Relaxed structures from a DFT study of an O vacancy holding one H in amorphous InGaZnO4 (cooled at 270 K/ps)

They can include metastable forms and reference structures, such as a clean host or a free molecule. Learned potentials proposed many of the starting structures, and made any amorphous part.

A periodic cell (Ga24HIn24O95Zn24, charge +1), relaxed in r2SCAN:
168
Lattice="12.8965 0 0 0 12.8965 0 0 0 12.8965" pbc="T T T"
Ga 8.505 5.655 0.039
O 0.677 0.583 0.07
O 12.273 7.107 0.05
Zn 10.416 7.683 0.114
In 6.283 8.132 0.055
In 0.412 8.907 0.08
O 0.616 4.668 0.167
O 6.177 2.423 0.261
In 0.021 2.573 0.274
Zn 5.406 4.346 0.413
In 3.412 10.921 0.493
In 10.096 0.194 0.584
O 6.782 5.842 0.649
Ga 3.139 7.435 0.551
O 10.534 9.529 0.666
Zn 8.65 9.977 0.727
Ga 0.192 11.876 0.693
O 5.334 10.315 0.886
In 6.617 12.056 0.852
H 4.689 0.249 1.233
In 11.894 5.42 1.283
O 9.883 6.044 1.262
O 9.144 1.895 1.387
O 4.72 7.707 1.363
Zn 3.25 2.004 1.478
O 7.568 8.667 1.546
O 1.664 11.189 1.525
O 8.629 11.777 1.561
O 11.53 11.919 1.63
O 3.876 0.049 1.727
O 11.593 3.387 1.713
O 4.061 3.928 1.716
In 2.126 4.754 1.748
O 1.831 6.842 1.739
O 1.442 2.64 1.843
In 7.211 2.261 2.002
O 12.803 9.184 2.305
Zn 6.608 5.806 2.537
Ga 11.087 10.005 2.471
Zn 4.902 9.31 2.638
Ga 10.312 2.584 2.668
O 6.693 0.376 2.767
O 12.023 6.187 3.22
Zn 0.623 7.479 3.153
Zn 1.377 10.264 3.173
O 6.807 3.806 3.264
Zn 10.093 6.784 3.289
O 3.037 9.255 3.321
Zn 7.919 8.46 3.382
O 9.965 8.744 3.431
O 10.476 0.893 3.48
O 8.152 6.459 3.54
In 8.589 12.482 3.646
O 3.405 1.978 3.663
O 5.114 5.782 3.733
O 5.213 11.051 3.733
In 4.689 0.155 3.828
O 1.822 4.532 3.812
In 1.238 2.366 3.941
In 4.734 3.709 3.903
O 10.844 11.13 4.041
O 0.674 0.152 4.104
O 9.584 3.46 4.076
O 8.028 10.564 4.342
Ga 11.768 12.711 4.281
O 6.092 8.545 4.359
Zn 11.887 4.911 4.709
O 12.224 2.968 4.781
In 8.268 4.879 4.915
O 1.319 7.699 5.019
Ga 3.009 8.721 5.029
Ga 6.304 10.323 4.995
O 5.486 1.785 5.073
Ga 5.606 6.884 5.107
O 0.925 10.464 5.125
O 8.446 0.855 5.346
O 10.257 5.832 5.387
In 9.733 9.838 5.411
In 2.371 5.545 5.498
Ga 1.569 12.198 5.527
O 3.373 12.636 5.53
In 10.182 2.095 5.615
O 3.849 7.146 5.648
Zn 3.599 1.942 5.895
O 3.901 4.035 5.924
O 11.467 8.714 6.035
O 11.438 0.392 6.056
Ga 7.017 1.787 6.065
O 1.548 2.191 6.089
O 6.916 6.106 6.131
Ga 0.38 8.946 6.098
O 0.305 5.036 6.312
O 7.788 3.434 6.437
O 8.915 8.159 6.545
Ga 12.882 3.173 6.636
Ga 10.492 7.204 6.572
O 3.306 9.573 6.616
O 6.1 11.017 6.635
Zn 4.183 11.306 6.859
O 9.324 11.187 6.959
O 11.008 3.266 7.168
O 1.216 12.422 7.306
Zn 7.569 11.909 7.514
O 6.652 0.887 7.619
O 2.613 5.71 7.627
Ga 7.616 7.384 7.617
Zn 3.799 7.809 7.564
Zn 6.879 4.683 7.659
In 11.006 12.054 7.655
O 5.802 7.869 7.775
O 0.694 8.293 7.82
Zn 1.857 1.284 7.931
O 3.741 2.146 7.94
Ga 3.784 4.171 7.865
In 0.604 6.211 8.04
O 11.288 6.644 8.191
O 8.453 5.729 8.296
O 0.53 2.762 8.484
In 10.243 4.723 8.491
Ga 5.152 1.044 8.629
O 5.29 4.862 8.623
O 4.158 12.369 8.579
O 12.264 10.706 8.654
Ga 1.019 11.481 8.89
O 10.633 0.466 9.221
O 7.71 8.494 9.237
In 12.096 8.673 9.313
O 7.892 12.01 9.444
O 3.762 7.735 9.506
Ga 5.733 8.4 9.558
O 2.313 10.416 9.598
O 0.944 0.245 9.767
O 3.05 4.08 9.77
Ga 1.255 3.821 9.894
O 0.402 5.404 9.934
In 12.097 1.729 9.951
Ga 3.922 11.219 9.976
O 10.824 3.523 10.079
O 5.36 10.127 10.167
Ga 9.108 0.156 10.271
O 5.473 1.614 10.348
In 4.401 5.89 10.459
Zn 2.373 8.632 10.467
O 10.468 9.1 10.498
Zn 7.126 10.78 10.569
Ga 8.765 8.384 10.678
O 0.564 8.132 10.814
O 8.478 1.758 10.874
Zn 4.124 2.969 10.915
O 0.815 2.556 11.147
O 5.856 7.349 11.097
Zn 6.958 2.963 11.353
O 5.431 4.318 11.401
In 2.053 0.685 11.464
Ga 9.797 2.905 11.489
O 3.563 12.061 11.604
Zn 0.834 6.208 11.68
Zn 10.904 10.553 11.717
O 9.712 12.055 11.732
O 9.082 6.983 11.784
O 7.802 9.551 11.857
O 2.891 6.26 12.025
Zn 5.327 0.788 12.121
O 8.56 4.051 12.121
O 12.78 10.735 12.149
O 11.116 1.758 12.159
O 3.52 1.829 12.368
O 2.538 9.053 12.635

A periodic cell (Ga24HIn24O95Zn24, charge +1), relaxed in HSE06:
168
Lattice="12.8965 0 0 0 12.8965 0 0 0 12.8965" pbc="T T T"
Ga 8.522 5.641 0.029
O 0.656 0.585 0.064
O 12.29 7.099 0.051
Zn 10.433 7.671 0.107
In 6.314 8.056 0.055
In 0.407 8.902 0.06
O 6.174 2.433 0.242
O 0.617 4.655 0.193
In 0.013 2.57 0.285
Zn 5.393 4.341 0.41
Ga 3.135 7.436 0.534
In 3.389 10.925 0.48
In 10.082 0.191 0.589
O 6.804 5.83 0.655
O 10.513 9.516 0.682
Zn 8.632 9.972 0.75
Ga 0.185 11.88 0.704
O 5.292 10.372 0.915
In 6.595 12.059 0.86
O 9.898 6.034 1.245
H 4.696 0.282 1.272
In 11.893 5.405 1.279
O 4.718 7.725 1.318
O 9.141 1.876 1.411
Zn 3.235 2.015 1.473
O 1.673 11.231 1.534
O 7.501 8.705 1.567
O 8.602 11.788 1.561
O 11.512 11.92 1.615
O 11.573 3.378 1.707
O 4.043 3.928 1.72
O 1.859 6.816 1.736
O 3.881 0.105 1.758
In 2.114 4.74 1.783
O 1.426 2.634 1.864
In 7.204 2.25 1.968
O 12.819 9.181 2.282
Ga 11.101 9.993 2.474
Zn 6.645 5.746 2.551
Zn 4.922 9.325 2.623
Ga 10.31 2.572 2.683
O 6.682 0.391 2.756
Zn 0.641 7.467 3.133
O 6.795 3.772 3.231
O 12.036 6.177 3.201
Zn 1.4 10.252 3.158
Zn 10.118 6.782 3.305
O 3.06 9.252 3.323
Zn 7.927 8.42 3.378
O 9.957 8.742 3.429
O 10.467 0.872 3.491
O 8.179 6.424 3.538
In 8.551 12.515 3.638
O 3.394 2.004 3.705
O 5.139 5.762 3.738
In 4.683 0.162 3.838
O 1.783 4.545 3.833
O 5.23 11.073 3.755
In 4.751 3.698 3.91
In 1.235 2.365 3.96
O 0.665 0.159 4.135
O 9.578 3.446 4.089
O 10.92 11.088 4.051
Ga 11.764 12.702 4.3
O 6.121 8.548 4.362
O 8.057 10.607 4.354
Zn 11.914 4.917 4.71
O 12.221 2.963 4.782
In 8.302 4.887 4.946
O 1.326 7.699 5.009
Ga 3.011 8.715 5.026
Ga 6.332 10.329 4.987
O 5.492 1.777 5.067
Ga 5.614 6.885 5.095
O 0.962 10.449 5.124
O 8.446 0.872 5.342
O 10.273 5.847 5.375
In 9.747 9.851 5.405
In 2.383 5.535 5.506
Ga 1.575 12.186 5.53
O 3.372 12.634 5.527
In 10.189 2.085 5.612
O 3.857 7.14 5.64
Zn 3.596 1.952 5.888
O 3.91 4.04 5.922
O 11.469 8.711 6.017
O 11.418 0.381 6.068
Ga 7.017 1.791 6.067
O 1.536 2.213 6.102
O 6.931 6.127 6.122
Ga 0.379 8.937 6.08
O 0.298 5.038 6.322
O 7.753 3.451 6.426
O 8.931 8.169 6.545
Ga 12.868 3.182 6.639
Ga 10.501 7.211 6.571
O 3.326 9.57 6.602
O 6.118 10.997 6.633
Zn 4.206 11.308 6.848
O 9.343 11.179 6.965
O 10.99 3.275 7.152
O 1.225 12.419 7.306
Zn 7.573 11.892 7.529
O 6.649 0.886 7.613
O 2.592 5.686 7.618
Ga 7.636 7.396 7.617
Zn 3.84 7.844 7.551
Zn 6.864 4.712 7.652
In 10.999 12.057 7.671
O 5.826 7.868 7.79
O 0.663 8.283 7.807
Zn 1.842 1.293 7.921
O 3.74 2.141 7.931
Ga 3.773 4.164 7.865
In 0.6 6.211 8.04
O 11.285 6.629 8.18
O 8.463 5.729 8.278
O 0.503 2.757 8.49
In 10.244 4.724 8.481
Ga 5.15 1.044 8.622
O 5.272 4.863 8.623
O 4.176 12.361 8.583
O 12.268 10.719 8.654
Ga 1.023 11.493 8.89
O 10.643 0.46 9.237
O 7.722 8.483 9.247
In 12.106 8.695 9.314
O 3.772 7.734 9.493
O 7.903 11.996 9.459
Ga 5.749 8.402 9.566
O 2.309 10.419 9.593
O 0.949 0.252 9.769
O 3.033 4.066 9.76
Ga 1.242 3.813 9.889
O 0.407 5.402 9.926
In 12.09 1.732 9.962
Ga 3.916 11.218 9.975
O 10.813 3.522 10.059
O 5.353 10.126 10.167
Ga 9.11 0.155 10.277
O 5.47 1.624 10.335
In 4.396 5.894 10.44
Zn 2.374 8.624 10.455
O 10.482 9.094 10.503
Zn 7.104 10.793 10.599
Ga 8.774 8.399 10.685
O 0.559 8.142 10.803
O 8.477 1.761 10.854
Zn 4.122 2.974 10.909
O 5.852 7.342 11.093
O 0.792 2.56 11.151
Zn 6.951 2.97 11.338
O 5.409 4.335 11.4
In 2.032 0.685 11.47
Ga 9.793 2.901 11.467
O 3.527 12.053 11.598
Zn 0.835 6.199 11.678
Zn 10.891 10.55 11.74
O 9.716 12.067 11.74
O 9.066 6.998 11.799
O 7.803 9.547 11.864
O 2.882 6.296 11.984
Zn 5.313 0.796 12.108
O 8.566 4.05 12.102
O 11.105 1.769 12.159
O 12.768 10.729 12.174
O 3.5 1.825 12.35
O 2.514 9.059 12.65

A periodic cell (Ga24HIn24O95Zn24, charge +1), relaxed in r2SCAN:
168
Lattice="12.8965 0 0 0 12.8965 0 0 0 12.8965" pbc="T T T"
Ga 8.524 5.621 0.029
O 12.274 7.104 0.033
In 6.267 8.224 0.007
Zn 10.406 7.687 0.148
In 0.372 8.908 0.107
O 0.641 4.66 0.155
O 6.162 2.28 0.276
In 0 2.579 0.253
Zn 5.47 4.335 0.412
O 2.396 9.089 0.413
In 3.39 11.003 0.427
In 10.015 0.236 0.555
O 6.814 5.851 0.629
Zn 8.634 10.137 0.557
Ga 3.11 7.412 0.716
O 10.498 9.541 0.663
O 5.264 10.155 0.745
Ga 0.189 11.929 0.756
O 4.569 12.829 1.21
In 11.925 5.424 1.272
O 9.898 6.033 1.265
O 4.796 7.543 1.374
Zn 3.346 1.906 1.457
O 9.114 1.909 1.451
O 7.484 8.928 1.524
O 8.468 11.863 1.536
O 1.752 11.542 1.636
O 11.46 11.942 1.605
O 11.604 3.395 1.726
O 4.119 3.903 1.677
In 2.159 4.644 1.725
In 6.337 11.681 1.694
O 1.452 2.572 1.826
O 1.862 6.695 1.901
In 7.165 2.236 2.041
O 12.806 9.25 2.328
Zn 6.498 5.865 2.495
Ga 11.071 10.045 2.451
Zn 4.846 9.084 2.599
Ga 10.315 2.603 2.68
O 6.791 0.448 3.062
Zn 1.462 10.29 3.065
O 12.045 6.173 3.212
Zn 0.603 7.504 3.164
O 6.745 3.808 3.278
Zn 10.086 6.764 3.295
Zn 7.941 8.461 3.281
O 3.498 1.795 3.437
O 9.977 8.744 3.392
O 3.086 9.287 3.376
O 8.101 6.487 3.465
O 5.325 11.092 3.505
O 10.476 0.932 3.555
O 2.238 4.332 3.833
O 5.08 5.81 3.754
In 8.703 12.515 3.751
In 4.751 0.195 3.946
In 1.307 2.277 3.913
In 4.611 3.746 3.879
O 10.802 11.183 4.033
O 0.676 0.134 4.114
O 9.589 3.469 4.098
O 6.052 8.561 4.319
O 8.028 10.562 4.26
Ga 11.777 12.738 4.342
O 12.292 2.958 4.739
Zn 11.821 4.875 4.682
In 8.185 4.865 4.83
Ga 6.308 10.325 4.907
O 1.327 7.684 5.025
Ga 5.598 6.9 5.126
Ga 2.98 8.739 5.074
O 0.989 10.418 5.095
O 5.421 1.837 5.182
O 10.212 5.851 5.288
In 9.727 9.799 5.355
O 8.427 0.844 5.51
In 2.397 5.531 5.502
Ga 1.619 12.149 5.487
O 3.414 12.573 5.525
In 10.147 2.112 5.66
O 3.84 7.151 5.668
O 11.469 8.685 5.944
O 3.965 4.059 6.009
O 11.422 0.42 6.094
Zn 3.651 2.015 6.057
O 1.638 2.211 6.05
O 6.927 6.101 6.094
Ga 0.364 8.939 6.074
Ga 6.977 1.831 6.154
O 0.327 5.056 6.208
O 7.795 3.463 6.449
O 6.08 11.217 6.433
Ga 10.505 7.184 6.513
O 8.931 8.147 6.499
Ga 0.034 3.196 6.57
O 3.364 9.576 6.641
O 9.3 11.188 6.837
Zn 4.198 11.305 6.972
O 11.042 3.302 7.125
O 1.186 12.488 7.215
Zn 7.574 12.022 7.386
Zn 6.848 4.716 7.646
O 2.56 5.691 7.634
Ga 7.657 7.388 7.596
Zn 3.815 7.805 7.557
O 6.592 0.948 7.717
O 5.86 7.875 7.713
In 10.924 12.047 7.653
O 0.659 8.286 7.801
Zn 1.841 1.308 7.94
Ga 3.773 4.217 7.936
In 0.55 6.199 7.994
O 3.712 2.167 8.072
O 11.276 6.554 8.092
O 8.424 5.749 8.306
O 0.544 2.856 8.426
In 10.199 4.721 8.44
O 12.25 10.755 8.619
O 4.094 12.351 8.65
O 5.294 4.896 8.666
Ga 5.097 0.998 8.761
Ga 1.014 11.553 8.78
O 10.631 0.492 9.202
O 7.793 8.516 9.21
O 8.07 11.97 9.281
In 12.271 8.787 9.402
O 2.249 10.441 9.43
O 3.81 7.678 9.46
Ga 5.722 8.385 9.499
O 0.902 0.321 9.657
O 5.503 10.206 9.737
O 3.032 4.15 9.829
In 12.062 1.804 9.857
Ga 1.233 3.887 9.887
O 0.385 5.475 9.939
O 10.745 3.526 10.035
Ga 3.897 11.08 10.042
Zn 7.322 10.563 10.195
Ga 9.129 0.136 10.261
O 5.401 1.527 10.509
In 4.428 5.905 10.523
Zn 2.551 8.739 10.517
O 10.568 9.067 10.527
Ga 8.854 8.316 10.653
O 8.454 1.701 10.887
Zn 4.09 2.98 10.928
O 0.738 8.211 10.883
O 0.718 2.603 11.088
O 5.899 7.383 11.066
H 3.687 9.696 11.314
In 1.952 0.714 11.389
Zn 6.895 2.815 11.373
O 5.436 4.284 11.418
Ga 9.747 2.906 11.465
O 3.531 12.19 11.542
Zn 0.898 6.25 11.679
O 7.854 9.536 11.746
Zn 10.943 10.565 11.738
O 9.703 12.026 11.73
O 9.146 6.928 11.769
O 8.499 4.005 12.137
O 2.907 6.371 12.073
O 11.049 1.792 12.175
O 12.809 10.758 12.217
Zn 4.949 0.821 12.37
O 3.264 1.982 12.379
O 0.534 0.589 12.844

A periodic cell (Ga24HIn24O95Zn24, charge +1), relaxed in HSE06:
168
Lattice="12.8965 0 0 0 12.8965 0 0 0 12.8965" pbc="T T T"
Ga 8.524 5.622 0.014
O 12.289 7.11 0.049
In 6.252 8.231 0.003
In 0.382 8.912 0.11
O 0.632 4.649 0.178
Zn 10.414 7.682 0.151
O 6.167 2.293 0.27
In 12.887 2.576 0.261
Zn 5.459 4.33 0.406
O 2.39 9.085 0.444
In 3.394 10.993 0.408
In 10.003 0.238 0.558
O 6.822 5.809 0.636
Zn 8.606 10.129 0.589
Ga 3.1 7.403 0.706
O 10.478 9.54 0.682
O 5.265 10.164 0.787
Ga 0.18 11.932 0.755
O 9.903 6.025 1.249
O 4.564 12.835 1.167
In 11.912 5.412 1.265
O 4.787 7.542 1.342
Zn 3.342 1.906 1.457
O 9.104 1.887 1.478
O 7.494 8.859 1.504
O 8.422 11.872 1.532
O 1.751 11.532 1.611
O 11.448 11.955 1.592
O 11.587 3.386 1.723
O 4.098 3.901 1.674
In 2.143 4.63 1.747
In 6.301 11.726 1.706
O 1.443 2.567 1.843
O 1.878 6.674 1.902
In 7.159 2.247 2.031
O 12.809 9.244 2.326
Zn 6.536 5.82 2.502
Ga 11.074 10.029 2.459
Zn 4.846 9.065 2.588
Ga 10.313 2.591 2.69
Zn 1.481 10.277 3.046
O 6.778 0.481 3.063
O 12.052 6.154 3.196
Zn 0.607 7.487 3.155
O 6.729 3.79 3.281
Zn 10.095 6.755 3.297
Zn 7.942 8.428 3.271
O 3.512 1.801 3.447
O 9.964 8.737 3.397
O 3.107 9.294 3.395
O 8.118 6.455 3.474
O 5.338 11.138 3.524
O 10.467 0.912 3.564
O 5.09 5.809 3.739
In 8.675 12.542 3.742
O 2.246 4.33 3.848
In 1.313 2.269 3.922
In 4.6 3.761 3.868
In 4.758 0.216 3.995
O 10.841 11.154 4.029
O 0.675 0.131 4.13
O 9.581 3.447 4.108
O 6.069 8.571 4.302
O 8.049 10.598 4.266
Ga 11.777 12.721 4.341
O 12.302 2.95 4.732
Zn 11.827 4.872 4.684
In 8.197 4.86 4.85
Ga 6.327 10.335 4.889
O 1.328 7.681 5.028
Ga 5.601 6.903 5.102
Ga 2.97 8.739 5.084
O 1.01 10.403 5.105
O 5.421 1.839 5.21
O 10.211 5.847 5.272
In 9.735 9.806 5.35
O 8.428 0.858 5.507
In 2.399 5.533 5.51
Ga 1.622 12.137 5.491
O 3.413 12.555 5.525
In 10.162 2.089 5.647
O 3.847 7.151 5.658
O 11.465 8.671 5.92
O 1.638 2.222 6.05
O 3.967 4.08 6.013
O 11.416 0.398 6.089
Zn 3.654 2.058 6.066
O 6.928 6.12 6.079
Ga 0.352 8.93 6.069
Ga 6.983 1.839 6.166
O 0.329 5.052 6.206
O 6.098 11.186 6.435
O 7.767 3.48 6.451
Ga 10.503 7.177 6.5
O 8.942 8.154 6.5
Ga 0.03 3.2 6.563
O 3.367 9.569 6.646
O 9.328 11.182 6.84
Zn 4.214 11.3 6.961
O 11.031 3.289 7.101
O 1.2 12.493 7.215
Zn 7.585 12.011 7.387
Zn 3.853 7.819 7.55
Zn 6.827 4.752 7.638
O 2.531 5.689 7.628
Ga 7.673 7.399 7.601
O 6.596 0.943 7.717
O 5.881 7.877 7.733
In 10.929 12.051 7.661
O 0.603 8.279 7.805
Zn 1.838 1.322 7.935
Ga 3.757 4.235 7.943
In 0.525 6.198 7.992
O 11.265 6.49 8.046
O 3.715 2.171 8.074
O 8.426 5.748 8.29
O 0.527 2.858 8.423
In 10.184 4.699 8.413
O 12.268 10.786 8.625
O 4.118 12.343 8.647
O 5.274 4.911 8.669
Ga 5.1 0.999 8.753
Ga 1.034 11.576 8.784
O 10.651 0.484 9.211
O 7.805 8.513 9.224
O 8.091 11.965 9.282
In 12.311 8.852 9.438
O 2.252 10.445 9.435
O 3.825 7.675 9.457
Ga 5.735 8.384 9.512
O 0.925 0.338 9.66
O 3.013 4.147 9.819
O 5.498 10.197 9.779
In 12.063 1.809 9.853
Ga 1.218 3.887 9.885
O 0.387 5.479 9.934
O 10.736 3.513 10.004
Ga 3.896 11.089 10.039
Zn 7.323 10.567 10.194
Ga 9.137 0.141 10.259
O 5.399 1.535 10.496
In 4.427 5.913 10.521
Zn 2.572 8.726 10.52
O 10.584 9.075 10.527
Ga 8.867 8.332 10.664
O 8.456 1.708 10.861
Zn 4.086 2.987 10.914
O 0.747 8.231 10.896
O 0.695 2.609 11.088
O 5.894 7.385 11.076
In 1.941 0.718 11.402
Zn 6.899 2.827 11.369
Ga 9.749 2.905 11.442
O 5.415 4.295 11.411
H 3.688 9.703 11.358
O 3.504 12.185 11.534
Zn 0.887 6.253 11.678
O 7.862 9.547 11.748
O 9.702 12.046 11.737
O 9.147 6.939 11.771
Zn 10.918 10.565 11.772
O 2.895 6.4 12.045
O 8.514 4.012 12.113
O 11.036 1.802 12.184
O 12.79 10.749 12.235
Zn 4.941 0.837 12.345
O 3.254 1.985 12.363
O 0.53 0.596 12.849
